Relaxed structures: I4/mmm SrGa4(101) on P-31m Ta2N(11-2-1)

4 cells of SrGa4(101) on 2 of Ta2N(11-2-1), with [010] along [1-100]; the film is strained by +3.8% and −3.0% in the plane and −0.7% along its normal. The learned potential PET-MAD placed the film on the substrate, for up to three pairs of terminations. DFT then relaxed up to 6 Å on each side of the interface, with the rest of the substrate held and the rest of the film rigid, and the same atoms of each slab alone.

The interface (48 Ga, 30 N, 12 Sr and 60 Ta atoms), relaxed in r2SCAN+rVV10:
150
Lattice="5.7912 7.076 0 -8.6459 7.076 0 0 0 38.4" pbc="T T F"
N -8.105 6.639 7.642
N -0.886 6.639 7.642
N -1.111 2.861 8.433
N -4.446 7.608 8.433
N 2.772 7.608 8.433
N -2.539 9.937 8.433
Ta -0.874 0.719 8.454
Ta -2.301 7.795 8.454
Ta 0.98 3.062 8.578
Ta -4.233 5.516 8.583
Ta 2.986 5.516 8.583
Ta -0.448 10.138 8.578
Ta -1.321 5.008 8.728
Ta -6.593 7.394 8.73
Ta 0.626 7.394 8.73
Ta -2.748 12.085 8.728
Ta -3.207 2.632 8.874
Ta -4.634 9.708 8.874
N -4.729 3.873 9.78
N 2.489 3.873 9.78
Ta -0.989 2.77 10.742
Ta -6.257 5.123 10.678
Ta 0.961 5.123 10.678
Ta -4.336 7.503 10.745
Ta 2.882 7.503 10.745
Ta -2.417 9.846 10.742
N -1.17 4.912 10.893
N -6.47 7.255 10.893
N 0.749 7.255 10.893
N -2.597 11.988 10.893
Ta -3.284 4.662 11.096
Ta -8.615 7.052 11.087
Ta -1.396 7.052 11.087
Ta -6.651 9.376 11.097
Ta 0.567 9.376 11.097
Ta -4.711 11.738 11.096
N -1.426 1.172 12.089
N -2.853 8.248 12.089
Ta -2.898 2.372 13.059
Ta -0.968 4.73 13.059
Ta -6.256 7.089 13.059
Ta 0.963 7.089 13.059
Ta -4.325 9.448 13.059
Ta -2.395 11.806 13.059
N -3.107 4.51 13.255
N -6.459 9.224 13.27
N 0.754 9.23 13.255
N -4.529 11.586 13.277
Ta 0.042 1.94 13.43
Ta -5.237 4.288 13.405
Ta 1.986 4.28 13.418
Ta -3.305 6.647 13.417
Ta 3.906 6.651 13.43
Ta -1.379 9.009 13.424
N -6.717 5.498 14.39
N 0.509 5.489 14.392
Ta -0.967 6.708 15.339
Ta -2.881 4.323 15.385
Ta 0.97 9.044 15.389
Ta -6.257 9.061 15.421
Ta -4.324 11.416 15.434
Ta -2.408 13.782 15.355
N -3.098 6.505 15.543
N 0.232 1.753 15.57
N 4.124 6.498 15.587
N -1.196 8.831 15.569
Ta 0.031 3.902 15.74
Ta -5.238 6.271 15.707
Ta 1.98 6.252 15.73
Ta -1.4 10.98 15.719
Ta -3.331 8.645 15.774
Ta 3.881 8.631 15.784
N 2.408 9.838 16.787
N -4.805 9.862 16.828
Ta -4.902 4.024 17.641
Ta -2.97 6.238 17.616
Ta 0.424 1.686 17.67
Ta 4.264 6.306 17.727
Ta -0.928 8.754 17.664
Ta 2.317 4.015 17.79
N -5.061 6.103 17.949
N 2.118 6.148 17.877
N -1.206 10.851 17.894
N 0.211 3.762 17.976
Ta -7.157 5.911 17.951
Ta 0.016 5.854 17.982
Ta -1.893 3.525 18.11
Ta -5.237 8.2 18.075
Ta 1.879 8.205 18.071
Ta -3.286 10.648 18.158
Ga -2.693 8.035 19.528
Ga 3.568 4.934 19.999
Ga -7.138 8.315 19.992
Ga 1.721 10.21 19.978
Ga -1.865 5.415 20.051
Ga 0.119 7.586 20.142
Ga -2.747 12.876 20.142
Ga -4.675 9.473 20.344
Sr -4.893 6.266 21.172
Sr 3.95 8.223 21.207
Sr 0.873 4.488 21.363
Sr -1.661 10.153 21.46
Ga -1.561 6.806 22.263
Ga 1.461 10.279 22.448
Ga -7.241 8.478 22.486
Ga -4.418 12.014 22.469
Ga -2.014 4.253 22.796
Ga 0.842 7.764 22.756
Ga -2.036 13.07 22.807
Ga -4.832 9.464 22.854
Ga -0.308 2.732 23.849
Ga 2.548 6.307 23.834
Ga -3.124 8.036 23.854
Ga -0.239 11.623 23.864
Ga 2.117 3.734 24.331
Ga -3.646 5.519 24.34
Ga 4.955 7.263 24.325
Ga -0.742 9.047 24.379
Sr -0.345 5.769 25.356
Sr -6.116 7.538 25.356
Sr 2.55 9.307 25.356
Sr -3.22 11.076 25.356
Ga 0.039 2.511 26.404
Ga 2.934 6.049 26.404
Ga -2.836 7.818 26.404
Ga 0.059 11.356 26.404
Ga 2.477 3.473 26.885
Ga -3.294 5.242 26.885
Ga 5.372 7.011 26.885
Ga -0.399 8.78 26.885
Ga -1.592 3.808 28.002
Ga 1.304 7.346 28.002
Ga -4.467 9.115 28.002
Ga -1.571 12.653 28.002
Ga 0.822 4.786 28.284
Ga -4.949 6.555 28.284
Ga 3.718 8.324 28.284
Ga -2.053 10.093 28.284
Sr 1.17 1.595 29.539
Sr 4.065 5.133 29.539
Sr -1.705 6.902 29.539
Sr 1.19 10.44 29.539
Ga -1.374 3.733 30.695
Ga 1.522 7.271 30.695
Ga -4.249 9.04 30.695
Ga -1.353 12.578 30.695
Ga 0.887 4.834 30.834
Ga -4.883 6.603 30.834
Ga 3.783 8.372 30.834
Ga -1.988 10.141 30.834

The strained slab of I4/mmm SrGa4(101) alone (48 Ga and 12 Sr atoms), relaxed in r2SCAN+rVV10:
60
Lattice="5.7912 7.076 0 -8.6459 7.076 0 0 0 24" pbc="T T F"
Ga -1.797 6.45 6.537
Ga -7.569 8.214 6.54
Ga 1.098 9.989 6.538
Ga -4.674 11.753 6.54
Ga -2.44 4.039 6.657
Ga 0.457 7.576 6.654
Ga -5.316 9.342 6.658
Ga -2.421 12.88 6.657
Sr 0.913 4.578 7.878
Sr -4.856 6.346 7.878
Sr 3.807 8.116 7.877
Sr -1.961 9.883 7.877
Ga -1.522 6.838 9.091
Ga -7.292 8.61 9.091
Ga 1.373 10.376 9.092
Ga -4.396 12.147 9.09
Ga -2.022 4.313 9.354
Ga 0.874 7.85 9.354
Ga -4.895 9.623 9.354
Ga -1.999 13.16 9.353
Ga 2.502 6.294 10.45
Ga -3.268 8.066 10.45
Ga -0.373 11.604 10.45
Ga -0.395 2.757 10.45
Ga 2.019 3.738 10.961
Ga -3.75 5.51 10.961
Ga 4.916 7.277 10.961
Ga -0.855 9.047 10.961
Sr -0.405 5.809 11.97
Sr -6.175 7.578 11.97
Sr 2.491 9.347 11.97
Sr -3.28 11.116 11.97
Ga -0.021 2.551 13.018
Ga 2.875 6.089 13.018
Ga -2.896 7.858 13.018
Ga 0 11.396 13.018
Ga 2.417 3.513 13.499
Ga -3.354 5.282 13.499
Ga 5.313 7.051 13.499
Ga -0.458 8.82 13.499
Ga -1.651 3.848 14.616
Ga 1.244 7.386 14.616
Ga -4.526 9.155 14.616
Ga -1.631 12.693 14.616
Ga 0.763 4.826 14.898
Ga -5.008 6.595 14.898
Ga 3.658 8.364 14.898
Ga -2.113 10.133 14.898
Sr 1.11 1.635 16.153
Sr 4.006 5.173 16.153
Sr -1.765 6.942 16.153
Sr 1.131 10.48 16.153
Ga -1.433 3.773 17.309
Ga 1.462 7.311 17.309
Ga -4.308 9.08 17.309
Ga -1.413 12.618 17.309
Ga 0.828 4.874 17.448
Ga -4.943 6.644 17.448
Ga 3.724 8.412 17.448
Ga -2.047 10.181 17.448

The interface (48 Ga, 30 N, 12 Sr and 60 Ta atoms), relaxed in r2SCAN+rVV10:
150
Lattice="5.7912 7.076 0 -8.6459 7.076 0 0 0 38.4" pbc="T T F"
N -8.105 6.639 7.673
N -0.886 6.639 7.673
Ta -0.874 0.719 8.484
N -1.111 2.861 8.463
N -4.446 7.608 8.463
N 2.772 7.608 8.463
Ta -2.301 7.795 8.484
N -2.539 9.937 8.463
Ta 0.98 3.062 8.608
Ta -4.233 5.516 8.614
Ta 2.986 5.516 8.614
Ta -0.448 10.138 8.608
Ta -1.321 5.008 8.759
Ta -6.593 7.394 8.761
Ta 0.626 7.394 8.761
Ta -2.748 12.085 8.759
Ta -3.207 2.632 8.905
Ta -4.634 9.708 8.905
N -4.729 3.873 9.811
N 2.489 3.873 9.811
Ta -6.257 5.123 10.708
Ta 0.961 5.123 10.708
Ta -0.989 2.77 10.773
Ta -4.336 7.503 10.775
Ta 2.882 7.503 10.775
Ta -2.417 9.846 10.773
N -1.17 4.912 10.924
N -6.47 7.255 10.924
N 0.749 7.255 10.924
N -2.597 11.988 10.924
Ta -3.284 4.662 11.127
Ta -8.615 7.052 11.118
Ta -1.396 7.052 11.118
Ta -6.651 9.376 11.127
Ta 0.567 9.376 11.127
Ta -4.711 11.738 11.127
N -1.426 1.172 12.12
N -2.853 8.248 12.12
Ta -2.898 2.372 13.089
Ta -0.968 4.73 13.089
Ta -6.256 7.089 13.089
Ta 0.963 7.089 13.089
Ta -4.325 9.448 13.089
Ta -2.395 11.806 13.089
N -3.107 4.511 13.299
N -6.462 9.231 13.298
N 0.761 9.232 13.299
N -4.535 11.583 13.299
Ta -5.236 4.29 13.444
Ta 1.979 4.285 13.444
Ta 0.046 1.936 13.456
Ta 3.906 6.646 13.456
Ta -3.314 6.651 13.453
Ta -1.375 9.01 13.457
N -6.711 5.505 14.426
N 0.497 5.491 14.427
Ta -2.883 4.33 15.44
Ta -8.191 6.706 15.389
Ta -0.973 6.706 15.389
Ta -6.24 9.048 15.44
Ta 0.974 9.054 15.44
Ta -4.317 11.411 15.438
N 0.23 1.756 15.59
N -3.101 6.507 15.588
N 4.122 6.499 15.61
N -1.189 8.829 15.609
Ta 1.969 6.257 15.75
Ta 0.022 3.898 15.762
Ta -5.241 6.287 15.761
Ta -3.325 8.639 15.811
Ta 3.887 8.63 15.813
Ta -1.377 10.988 15.75
N -3.356 2.762 16.856
N -4.794 9.823 16.857
Ta 0.496 1.677 17.685
Ta -4.887 4.022 17.664
Ta 2.313 3.999 17.664
Ta -2.97 6.265 17.684
Ta 4.25 6.266 17.71
Ta -0.935 8.749 17.708
N 2.153 6.111 17.889
N -1.196 10.836 17.891
N 0.219 3.757 17.977
Ta 0.06 5.844 18.005
Ta -7.136 5.866 18.005
N -5.059 6.125 17.973
Ta 1.98 8.194 18.13
Ta -3.272 10.598 18.127
Ta -1.882 3.512 18.211
Ta -5.239 8.232 18.213
Ga -2.777 8.234 19.59
Ga 4.384 8.182 19.591
Ga -2.089 5.643 20.097
Ga -0.051 7.654 20.078
Ga -7.376 8.006 20.103
Ga 1.259 10.11 20.122
Ga -5.272 10.974 20.121
Ga -3.13 12.705 20.073
Ga 1.498 5.6 20.794
Ga -0.776 11.649 20.778
Ga -1.955 2.965 21.092
Ga -4.688 8.486 21.09
Ga 1.889 8.245 21.741
Ga -3.307 10.723 21.747
Ga -0.704 5.122 22.073
Ga -6.52 6.816 22.083
Sr 1.638 3.06 22.879
Sr -4.059 4.908 22.882
Sr 4.483 6.788 22.877
Sr -1.366 8.474 22.88
Ga -1.649 2.96 23.779
Ga 1.207 6.413 23.786
Ga -4.617 8.157 23.78
Ga -1.641 11.752 23.785
Ga 1.741 8.972 24.338
Ga -4.048 10.721 24.34
Ga -1.172 5.471 24.504
Ga -6.983 7.191 24.509
Ga -0.082 1.583 25.327
Ga 2.813 5.121 25.327
Ga -2.957 6.89 25.327
Ga -0.062 10.428 25.327
Ga 0.418 4.133 25.877
Ga -5.352 5.902 25.877
Ga 3.314 7.671 25.877
Ga -2.457 9.44 25.877
Sr -2.88 3.881 26.904
Sr 0.016 7.419 26.904
Sr -5.755 9.188 26.904
Sr -2.859 12.726 26.904
Ga -0.373 1.825 27.865
Ga 2.522 5.363 27.865
Ga -3.249 7.132 27.865
Ga -0.353 10.67 27.865
Ga 0.126 4.368 28.474
Ga -5.644 6.137 28.474
Ga 3.022 7.906 28.474
Ga -2.749 9.675 28.474
Ga -1.705 5.875 29.512
Ga -7.476 7.644 29.512
Ga 1.191 9.412 29.512
Ga -4.58 11.181 29.512
Ga 1.758 3.041 30.197
Ga -4.013 4.81 30.197
Ga 4.653 6.579 30.197
Ga -1.118 8.348 30.197
Sr -1.462 2.716 30.734
Sr 1.433 6.254 30.734
Sr -4.338 8.023 30.734
Sr -1.442 11.561 30.734

The strained slab of I4/mmm SrGa4(101) alone (48 Ga and 12 Sr atoms), relaxed in r2SCAN+rVV10:
60
Lattice="5.7912 7.076 0 -8.6459 7.076 0 0 0 24" pbc="T T F"
Ga -2.879 4.25 6.466
Ga 0.017 7.788 6.466
Ga -6.115 9.117 6.467
Ga -3.219 12.655 6.467
Ga 0.321 0.94 6.87
Ga 3.217 4.478 6.87
Ga -2.237 6.636 6.871
Ga 0.659 10.174 6.87
Ga -1.528 2.455 7.798
Ga 1.368 5.993 7.798
Ga -4.084 8.153 7.799
Ga -1.188 11.691 7.798
Ga -0.95 5.025 8.56
Ga -6.488 7.077 8.561
Ga 1.945 8.563 8.56
Ga -3.593 10.616 8.561
Sr 1.586 3.175 9.601
Sr -4.176 4.955 9.601
Sr 4.481 6.713 9.601
Sr -1.28 8.493 9.601
Ga -1.679 2.947 10.499
Ga 1.217 6.485 10.499
Ga -4.597 8.202 10.499
Ga -1.702 11.74 10.499
Ga -1.17 5.503 11.132
Ga -7.002 7.197 11.132
Ga 1.726 9.041 11.132
Ga -4.106 10.735 11.132
Ga -0.108 1.614 12.054
Ga 2.788 5.152 12.054
Ga -2.983 6.921 12.054
Ga -0.087 10.46 12.054
Ga 0.393 4.164 12.604
Ga -5.378 5.933 12.604
Ga 3.289 7.702 12.604
Ga -2.482 9.471 12.604
Sr -2.905 3.912 13.631
Sr -0.009 7.45 13.631
Sr -5.78 9.22 13.631
Sr -2.885 12.757 13.631
Ga -0.399 1.856 14.591
Ga 2.497 5.394 14.591
Ga -3.274 7.163 14.591
Ga -0.378 10.701 14.591
Ga 0.101 4.4 15.2
Ga -5.67 6.169 15.2
Ga 2.997 7.938 15.2
Ga -2.774 9.707 15.2
Ga -1.73 5.906 16.238
Ga -7.501 7.675 16.238
Ga 1.165 9.444 16.238
Ga -4.606 11.213 16.238
Ga 1.732 3.073 16.923
Ga -4.039 4.842 16.923
Ga 4.628 6.611 16.923
Ga -1.143 8.38 16.923
Sr -1.488 2.748 17.46
Sr 1.408 6.286 17.46
Sr -4.363 8.055 17.46
Sr -1.467 11.593 17.46

The interface (48 Ga, 30 N, 12 Sr and 60 Ta atoms), relaxed in r2SCAN+rVV10:
150
Lattice="5.7912 7.076 0 -8.6459 7.076 0 0 0 35.84" pbc="T T F"
N -1.072 2.866 6.731
N -4.441 7.57 6.737
N 2.778 7.57 6.737
N -2.499 9.942 6.731
Ta 1.016 3.058 6.779
Ta -4.219 5.482 6.782
Ta 2.999 5.482 6.782
Ta -0.412 10.134 6.779
Ta -0.888 0.732 6.88
Ta -2.315 7.808 6.88
Ta -1.367 5.004 7.077
Ta -6.594 7.435 7.078
Ta 0.624 7.435 7.078
Ta -2.794 12.08 7.077
Ta -3.192 2.621 7.154
Ta -4.619 9.697 7.154
N -4.725 3.872 8.041
N 2.494 3.872 8.041
Ta -0.971 2.764 9.025
Ta -6.231 5.1 8.992
Ta 0.988 5.1 8.992
Ta -4.327 7.484 9.03
Ta 2.892 7.484 9.03
Ta -2.398 9.84 9.025
N -1.156 4.911 9.163
N -6.465 7.241 9.164
N 0.753 7.241 9.164
N -2.584 11.987 9.163
Ta -3.293 4.654 9.389
Ta -8.604 7.043 9.393
Ta -1.385 7.043 9.393
Ta -6.643 9.387 9.387
Ta 0.576 9.387 9.387
Ta -4.721 11.73 9.389
N -1.425 1.171 10.373
N -2.853 8.247 10.373
Ta -2.898 2.372 11.341
Ta -0.968 4.73 11.341
Ta -6.256 7.089 11.341
Ta 0.963 7.089 11.341
Ta -4.325 9.448 11.341
Ta -2.395 11.806 11.341
N -3.106 4.511 11.527
N -6.464 9.229 11.527
N 0.755 9.229 11.527
N -4.534 11.587 11.527
Ta 0.043 1.934 11.712
Ta -5.245 4.293 11.712
Ta 1.974 4.292 11.712
Ta -3.314 6.651 11.712
Ta 3.904 6.651 11.712
Ta -1.384 9.01 11.712
N -6.722 5.504 12.669
N 0.495 5.502 12.669
Ta -2.904 4.359 13.671
Ta -0.97 6.712 13.691
Ta -6.275 9.061 13.671
Ta 0.962 9.062 13.676
Ta -4.329 11.417 13.676
Ta -2.407 13.777 13.692
N 0.234 1.756 13.861
N -3.101 6.5 13.861
N 4.122 6.49 13.889
N -1.182 8.829 13.889
Ta 0.059 3.906 14.006
Ta -5.243 6.247 14.006
Ta 1.982 6.278 13.994
Ta -1.397 10.969 13.994
Ta -3.33 8.639 14.054
Ta 3.883 8.633 14.053
N -3.389 2.793 15.057
N -4.835 9.847 15.057
Ta -4.909 4.042 15.918
Ta 2.286 4.015 15.919
Ta 0.376 1.634 16.003
Ta -2.954 6.386 16.003
N 2.148 6.122 16.077
Ta 4.281 6.321 16.065
Ta -0.985 8.706 16.067
N -1.212 10.836 16.078
N 0.241 3.768 16.23
N -5.073 6.095 16.231
Ta -1.867 3.69 16.276
Ta 0.031 5.952 16.337
Ta -5.414 8.177 16.274
Ta -1.465 12.945 16.339
Ta 1.938 8.219 16.351
Ta -3.31 10.627 16.351
N -1.535 7.179 17.262
N 5.67 7.162 17.263
Ga 0.527 9.854 18.249
Ga 3.46 4.608 18.25
Ga -1.784 5.418 18.341
Ga -7.089 7.759 18.34
Ga -2.637 2.638 18.545
Ga -4.527 9.137 18.541
Ga 1.495 6.832 18.641
Ga -2.053 11.338 18.646
Sr 0.72 3.652 19.396
Sr -4.867 5.651 19.391
Sr 4.499 7.109 19.649
Sr -1.712 8.335 19.653
Ga 1.389 9.177 20.624
Ga -4.354 10.982 20.627
Ga -1.546 5.466 20.821
Ga -7.088 7.518 20.82
Ga -1.988 2.949 21.114
Ga 0.919 6.595 21.117
Ga -4.707 8.448 21.108
Ga -1.913 11.958 21.121
Ga -0.195 1.625 22.239
Ga 2.647 5.206 22.193
Ga -3.084 6.92 22.236
Ga -0.237 10.501 22.193
Ga -3.622 4.348 22.619
Ga -6.423 9.744 22.62
Ga -0.669 7.963 22.7
Ga -3.598 13.209 22.699
Sr -0.274 4.649 23.685
Sr -6.045 6.418 23.685
Sr 2.622 8.187 23.685
Sr -3.149 9.956 23.685
Ga 0.11 1.391 24.733
Ga 3.006 4.929 24.733
Ga -2.765 6.698 24.733
Ga 0.131 10.236 24.733
Ga -3.223 4.122 25.214
Ga -0.327 7.66 25.214
Ga -6.098 9.429 25.214
Ga -3.202 12.967 25.214
Ga -1.52 2.688 26.331
Ga 1.375 6.226 26.331
Ga -4.395 7.995 26.331
Ga -1.5 11.533 26.331
Ga 0.893 3.666 26.613
Ga -4.877 5.435 26.613
Ga 3.789 7.204 26.613
Ga -1.982 8.973 26.613
Sr -1.634 5.782 27.868
Sr -7.405 7.551 27.868
Sr 1.262 9.32 27.868
Sr -4.509 11.089 27.868
Ga -1.302 2.613 29.024
Ga 1.593 6.151 29.024
Ga -4.178 7.92 29.024
Ga -1.282 11.458 29.024
Ga 0.959 3.714 29.163
Ga -4.812 5.483 29.163
Ga 3.855 7.252 29.163
Ga -1.916 9.021 29.163
